Relaxed crystal structures

PaNiTl (F-43m), relaxed in r2SCAN:
{"group": "F-43m", "cell": {"a": 6.415}, "sites": [["Pa", "4a", 0, 0, 0], ["Ni", "4c", 0.25, 0.25, 0.25], ["Tl", "4b", 0.5, 0.5, 0.5]]}

ThNiGe (F-43m), relaxed in r2SCAN:
{"group": "F-43m", "cell": {"a": 6.332}, "sites": [["Th", "4a", 0, 0, 0], ["Ni", "4c", 0.25, 0.25, 0.25], ["Ge", "4b", 0.5, 0.5, 0.5]]}

CeNiSn (F-43m), relaxed in r2SCAN:
{"group": "F-43m", "cell": {"a": 6.444}, "sites": [["Ce", "4a", 0, 0, 0], ["Ni", "4c", 0.25, 0.25, 0.25], ["Sn", "4b", 0.5, 0.5, 0.5]]}

CeNiGe (F-43m), relaxed in r2SCAN:
{"group": "F-43m", "cell": {"a": 6.193}, "sites": [["Ce", "4a", 0, 0, 0], ["Ni", "4c", 0.25, 0.25, 0.25], ["Ge", "4b", 0.5, 0.5, 0.5]]}

CeNiPb (F-43m), relaxed in PBEsol:
{"group": "F-43m", "cell": {"a": 6.463}, "sites": [["Ce", "4a", 0, 0, 0], ["Ni", "4c", 0.25, 0.25, 0.25], ["Pb", "4b", 0.5, 0.5, 0.5]]}
